Relaxed structures from a DFT study of Si(OEt)4 adsorbed on TiN(111), with a full layer of NH in the places of the next N

They can include metastable forms and reference structures, such as a clean host or a free molecule. Learned potentials proposed many of the starting structures, and made any amorphous part.

A slab (C8H39N76O23SiTi76), relaxed in vdW-DF2 with the first 76 atoms held:
223
Lattice="13.3432 0 0 -6.6716 11.5556 0 0 0 34.8432" pbc="T T F"
O 1.756 0.203 5.124
O 7.023 0.811 5.124
O 12.289 1.419 5.124
O 4.214 2.027 5.124
O 9.48 2.636 5.124
O 1.405 3.243 5.124
O 6.671 3.852 5.124
O -1.405 4.46 5.124
O 3.862 5.069 5.124
O 9.13 5.676 5.124
O 1.054 6.285 5.124
O 6.321 6.893 5.124
O -1.756 7.5 5.124
O 3.511 8.109 5.124
O -4.564 8.717 5.124
O 0.702 9.326 5.124
O 5.97 9.933 5.124
O -2.107 10.542 5.124
O 3.16 11.15 5.124
Ti 3.511 0.406 6.098
Ti 8.778 1.014 6.098
Ti 0.702 1.622 6.098
Ti 5.97 2.23 6.098
Ti 11.236 2.838 6.098
Ti 3.16 3.446 6.098
Ti 8.427 4.055 6.098
Ti 0.351 4.663 6.098
Ti 5.618 5.271 6.098
Ti -2.457 5.879 6.098
Ti 2.809 6.487 6.098
Ti 8.076 7.096 6.098
Ti 0 7.703 6.098
Ti 5.267 8.312 6.098
Ti -2.809 8.92 6.098
Ti 2.458 9.529 6.098
Ti -5.618 10.136 6.098
Ti -0.352 10.745 6.098
Ti 4.916 11.353 6.098
N 0 0 7.348
N 5.268 0.609 7.348
N 10.534 1.216 7.348
N 2.458 1.824 7.348
N 7.725 2.433 7.348
N -0.352 3.041 7.348
N 4.916 3.649 7.348
N 10.183 4.257 7.348
N 2.107 4.866 7.348
N 7.373 5.473 7.348
N -0.702 6.082 7.348
N 4.564 6.69 7.348
N -3.511 7.299 7.348
N 1.756 7.906 7.348
N 7.023 8.515 7.348
N -1.054 9.123 7.348
N 4.214 9.73 7.348
N -3.862 10.339 7.348
N 1.405 10.947 7.348
Ti 1.756 0.203 8.597
Ti 7.023 0.811 8.597
Ti 12.289 1.419 8.597
Ti 4.214 2.027 8.597
Ti 9.48 2.636 8.597
Ti 1.405 3.243 8.597
Ti 6.671 3.852 8.597
Ti -1.405 4.46 8.597
Ti 3.862 5.069 8.597
Ti 9.13 5.676 8.597
Ti 1.054 6.285 8.597
Ti 6.321 6.893 8.597
Ti -1.756 7.5 8.597
Ti 3.511 8.109 8.597
Ti -4.564 8.717 8.597
Ti 0.702 9.326 8.597
Ti 5.97 9.933 8.597
Ti -2.107 10.542 8.597
Ti 3.16 11.15 8.597
N 3.512 0.405 9.847
N 8.779 1.014 9.847
N 0.702 1.622 9.848
N 5.97 2.23 9.847
N 11.237 2.838 9.847
N 3.16 3.446 9.847
N 8.427 4.054 9.847
N 0.352 4.662 9.846
N 5.618 5.271 9.847
N -2.458 5.879 9.846
N 2.809 6.487 9.847
N 8.076 7.096 9.847
N 0.001 7.705 9.846
N 5.267 8.312 9.847
N -2.809 8.921 9.847
N 2.459 9.529 9.847
N -5.617 10.136 9.848
N -0.351 10.745 9.847
N 4.916 11.353 9.847
Ti 0.001 0 11.099
Ti 5.269 0.611 11.102
Ti 10.536 1.216 11.103
Ti 2.46 1.822 11.1
Ti 7.726 2.434 11.103
Ti -0.35 3.042 11.103
Ti 4.915 3.648 11.097
Ti 10.183 4.255 11.099
Ti 2.107 4.866 11.104
Ti 7.375 5.472 11.101
Ti -0.698 6.08 11.096
Ti 4.565 6.69 11.099
Ti -3.512 7.301 11.099
Ti 1.759 7.908 11.098
Ti 7.022 8.514 11.102
Ti -1.054 9.124 11.1
Ti 4.216 9.732 11.103
Ti -3.861 10.338 11.107
Ti 1.406 10.948 11.099
N 1.755 0.203 12.346
N 7.024 0.81 12.346
N 12.29 1.419 12.346
N 4.214 2.027 12.345
N 9.481 2.637 12.349
N 1.403 3.244 12.347
N 6.673 3.851 12.345
N -1.402 4.459 12.344
N 3.863 5.068 12.343
N 9.127 5.675 12.342
N 1.054 6.283 12.345
N 6.32 6.893 12.345
N -1.757 7.504 12.339
N 3.512 8.108 12.346
N -4.563 8.715 12.35
N 0.704 9.328 12.341
N 5.97 9.935 12.346
N -2.107 10.54 12.35
N 3.16 11.15 12.347
Ti 3.514 0.405 13.615
Ti 8.779 1.012 13.613
Ti 0.704 1.621 13.612
Ti 5.971 2.234 13.612
Ti 11.233 2.84 13.617
Ti 3.161 3.443 13.608
Ti 8.434 4.055 13.626
Ti 0.348 4.666 13.631
Ti 5.616 5.271 13.606
Ti -2.455 5.878 13.591
Ti 2.808 6.49 13.615
Ti 8.08 7.099 13.617
Ti 0.004 7.699 13.597
Ti 5.266 8.31 13.614
Ti -2.808 8.917 13.633
Ti 2.458 9.531 13.614
Ti -5.62 10.137 13.61
Ti -0.352 10.745 13.612
Ti 4.917 11.353 13.617
N 0.001 -0.001 14.696
N 5.269 0.609 14.694
N 10.535 1.215 14.695
N 2.459 1.824 14.695
N 7.724 2.433 14.697
N -0.352 3.041 14.699
N 4.916 3.65 14.694
N 10.185 4.26 14.692
N 2.109 4.863 14.69
N 7.374 5.473 14.689
N -0.705 6.086 14.686
N 4.565 6.688 14.696
N -3.507 7.294 14.694
N 1.754 7.907 14.692
N 7.021 8.514 14.695
N -1.047 9.117 14.687
N 4.214 9.73 14.695
N -3.863 10.34 14.697
N 1.403 10.945 14.697
H 5.274 0.626 15.713
H 10.535 1.222 15.715
H 2.461 1.823 15.715
H 7.729 2.421 15.717
H -0.366 3.013 15.718
H 4.916 3.649 15.713
H 10.244 4.332 15.708
H 2.141 4.851 15.706
H 7.337 5.471 15.705
H -0.755 6.16 15.702
H 4.566 6.688 15.716
H -3.486 7.187 15.708
H 1.734 7.92 15.712
H 7.013 8.53 15.714
H -0.977 9.095 15.702
H 4.213 9.728 15.714
H -3.887 10.349 15.716
H 1.407 10.946 15.717
H -6.669 11.554 15.716
H -0.028 4.738 17.22
H -2.59 8.72 17.167
H 7.887 7.027 17.309
H 8.542 4.58 17.417
H 1.912 6.335 17.472
H -1.182 10.764 17.579
O -3.153 5.7 17.879
H -0.319 9.301 18.097
H 2.292 4.744 18.159
C 0.185 5.232 18.172
C 8.825 5.283 18.203
C 7.854 6.467 18.248
C -2.483 9.139 18.171
C 1.657 5.629 18.265
O -0.633 6.442 18.257
C -1.184 9.938 18.297
H 6.833 6.102 18.394
H -3.35 9.778 18.363
Si -2.145 6.493 18.919
H -0.085 4.55 18.984
H 8.098 7.147 19.067
H 8.835 4.75 19.158
H 1.871 6.095 19.229
O -2.534 8.072 19.166
H -1.089 10.351 19.304
O -2.257 5.737 20.379
H 0.122 6.978 21.126
C -1.878 6.311 21.665
H -2.29 7.321 21.74
H 0.053 5.323 21.761
C -0.36 6.329 21.86
H -2.356 5.684 22.419
H -0.119 6.704 22.859
